Relaxed surfaces of SiBe3B2 (P42/nmc)

Miller indices refer to the conventional cell with roughly a = 3.3 Å, c = 9.4 Å. A slab's termination, or an adsorbate's site, needn't be the most stable one. Unless it was free, the lattice is the bulk crystal's, which may come from another functional.

A (102) slab (16 B, 24 Be and 8 Si atoms), relaxed in r2SCAN:
48
Lattice="3.3108 0 0 0 11.4709 0 0 0 23.2577" pbc="T T F"
Si 0 9.527 6.874
Be 0 3.883 6.965
Be 1.655 0.918 7.071
Be 1.655 6.634 7.187
B 0 1.911 7.522
B 1.655 4.763 7.548
B 1.655 10.48 7.48
B 0 7.623 7.576
Be 0 5.653 8.097
Be 0 0.023 8.209
Si 1.655 2.9 8.173
Be 1.655 8.584 8.225
Be 0 1.929 9.574
Be 1.655 4.818 9.626
Si 0 7.63 9.614
Be 1.655 10.449 9.587
B 1.655 2.854 10.249
B 0 11.457 10.239
B 0 5.744 10.317
B 1.655 8.6 10.278
Si 1.655 0.961 10.923
Be 0 3.771 10.917
Be 1.655 6.676 10.968
Be 0 9.607 10.983
Be 0 0.019 12.29
Be 1.655 2.924 12.341
Si 0 5.733 12.334
Be 1.655 8.558 12.275
B 1.655 0.951 12.94
B 0 3.841 13.008
B 1.655 6.709 13.018
B 0 9.565 12.98
Be 0 1.877 13.632
Si 1.655 10.536 13.643
Be 1.655 4.766 13.684
Be 0 7.717 13.671
Be 1.655 6.672 15.049
Be 0 9.582 15.033
Si 0 3.794 15.084
Be 1.655 1.042 15.161
B 0 1.931 15.71
B 1.655 4.784 15.736
B 1.655 10.542 15.682
B 0 7.686 15.778
Be 0 0.061 16.071
Be 0 5.777 16.187
Be 1.655 2.812 16.292
Si 1.655 8.638 16.383

A (203) slab (28 B, 42 Be and 14 Si atoms), relaxed in r2SCAN:
84
Lattice="3.3108 0 0 0 21.2037 0 0 0 24.6892" pbc="T T F"
Be 0 4.353 6.965
Be 1.655 1.291 7.402
B 1.655 5.214 7.486
Si 0 19.618 7.588
B 0 2.319 7.734
Be 0 6.118 8.012
B 1.655 20.644 8.056
Si 1.655 3.391 8.234
Be 1.655 16.78 8.246
Be 0 14.025 8.378
B 0 17.816 8.502
Be 0 0.537 8.655
B 1.655 14.977 8.844
Si 0 8.253 8.92
Be 1.655 11.092 8.867
Be 1.655 18.848 9.038
B 0 12.144 9.186
Be 0 15.926 9.279
Be 1.655 5.472 9.459
B 1.655 9.272 9.537
Si 1.655 13.203 9.703
Be 0 2.591 9.752
B 0 6.478 10.022
Be 0 10.334 10.089
Be 1.655 20.879 10.15
B 1.655 3.597 10.326
Be 1.655 7.538 10.507
Si 0 18.085 10.531
B 0 0.753 10.669
Be 0 4.599 10.86
Be 1.655 15.295 10.895
B 1.655 19.132 11.064
Si 1.655 1.812 11.224
Be 0 12.425 11.218
B 0 16.306 11.458
Be 1.655 9.509 11.583
Be 0 20.22 11.639
B 1.655 13.432 11.762
Si 0 6.729 12.007
Be 1.655 17.311 11.994
B 0 10.585 12.134
Be 0 14.424 12.311
Be 1.655 3.939 12.379
B 1.655 7.777 12.556
Be 0 1.051 12.695
Si 1.655 11.634 12.683
B 0 4.93 12.927
Be 0 8.853 13.106
Be 1.655 19.346 13.05
B 1.655 2.056 13.231
Be 1.655 5.937 13.471
Si 0 16.55 13.465
B 0 20.434 13.625
Be 0 3.067 13.794
Be 1.655 13.763 13.829
B 1.655 17.61 14.02
Si 1.655 0.277 14.158
Be 0 10.825 14.182
B 0 14.765 14.363
Be 0 18.687 14.539
Be 1.655 8.028 14.6
B 1.655 11.885 14.668
Be 1.655 15.771 14.937
Si 0 5.159 14.986
B 0 9.091 15.152
Be 0 12.89 15.23
Be 1.655 2.437 15.41
B 1.655 6.219 15.503
Be 0 20.718 15.651
B 0 3.385 15.845
Be 0 7.27 15.822
Si 1.655 10.11 15.769
Be 1.655 17.825 16.034
B 1.655 0.546 16.187
Be 1.655 4.337 16.311
Be 0 1.582 16.443
Si 0 14.971 16.456
B 0 18.922 16.633
Be 1.655 12.245 16.677
B 1.655 16.043 16.955
Si 1.655 19.948 17.101
B 0 13.149 17.204
Be 0 17.071 17.287
Be 1.655 14.009 17.725

A (101) slab (16 B, 24 Be and 8 Si atoms), relaxed in r2SCAN:
48
Lattice="3.3108 0 0 0 9.9346 0 0 0 26.2063" pbc="T T F"
Be 0 4.641 6.911
B 1.655 5.566 7.304
Be 0 6.546 7.678
Be 1.655 1.673 7.812
B 0 2.752 7.993
Si 1.655 3.878 8.325
Si 0 8.798 8.268
B 1.655 9.9 8.75
Be 0 1.089 9.152
Be 1.655 6.11 9.211
B 0 7.189 9.619
Be 0 3.309 9.943
Be 1.655 8.314 9.944
B 1.655 4.394 10.369
Be 1.655 0.491 10.739
Be 0 5.457 10.724
B 0 1.638 11.136
Si 1.655 2.755 11.522
Si 0 7.725 11.536
B 1.655 8.833 11.934
Be 0 0.054 12.337
Be 1.655 5.022 12.33
B 0 6.088 12.726
Be 0 2.213 13.099
Be 1.655 7.172 13.107
B 1.655 3.297 13.48
Be 0 4.364 13.876
Be 1.655 9.331 13.869
B 0 0.552 14.272
Si 1.655 1.66 14.67
Si 0 6.63 14.685
B 1.655 7.747 15.07
Be 1.655 3.929 15.482
Be 0 8.894 15.468
B 0 4.991 15.837
Be 0 1.071 16.262
Be 1.655 6.077 16.263
B 1.655 2.196 16.587
Be 0 3.275 16.996
Be 1.655 8.296 17.054
B 0 9.42 17.456
Si 1.655 0.587 17.939
Si 0 5.507 17.882
B 1.655 6.633 18.213
Be 0 7.712 18.394
Be 1.655 2.839 18.528
B 0 3.819 18.902
Be 1.655 4.744 19.295

A (100) slab (16 B, 24 Be and 8 Si atoms), relaxed in r2SCAN:
48
Lattice="3.3108 0 0 0 9.3667 0 0 0 25.3079" pbc="T T F"
Si 1.655 4.707 6.752
Be 1.655 9.093 6.775
B 0 3.557 6.887
Be 1.655 7.064 6.933
B 0 8.106 6.877
Be 1.655 2.485 6.979
B 1.655 1.17 8.435
Si 0 9.341 8.41
Be 0 2.371 8.513
Be 0 4.683 8.506
B 1.655 5.838 8.547
Be 0 6.966 8.518
Be 1.655 0.003 10.132
Be 1.655 2.274 10.158
B 0 3.498 10.176
Si 1.655 4.676 10.166
Be 1.655 7.1 10.157
B 0 8.227 10.171
B 1.655 1.17 11.816
Be 0 2.392 11.833
Be 0 4.687 11.831
B 1.655 5.839 11.826
Be 0 6.969 11.815
Si 0 9.364 11.815
Be 1.655 2.291 13.475
B 0 3.514 13.492
Si 1.655 4.686 13.493
Be 1.655 7.081 13.493
B 0 8.211 13.482
Be 1.655 9.363 13.477
Si 0 0.008 15.141
B 1.655 1.185 15.132
Be 0 2.409 15.149
B 1.655 5.823 15.137
Be 0 4.68 15.176
Be 0 6.95 15.151
Be 1.655 0.001 16.802
Be 1.655 2.313 16.795
Be 1.655 7.084 16.79
B 0 8.212 16.761
B 0 3.513 16.873
Si 1.655 4.709 16.898
Be 0 2.199 18.329
B 1.655 1.126 18.421
B 1.655 5.944 18.431
Be 0 6.986 18.375
Be 0 4.957 18.532
Si 0 9.343 18.556
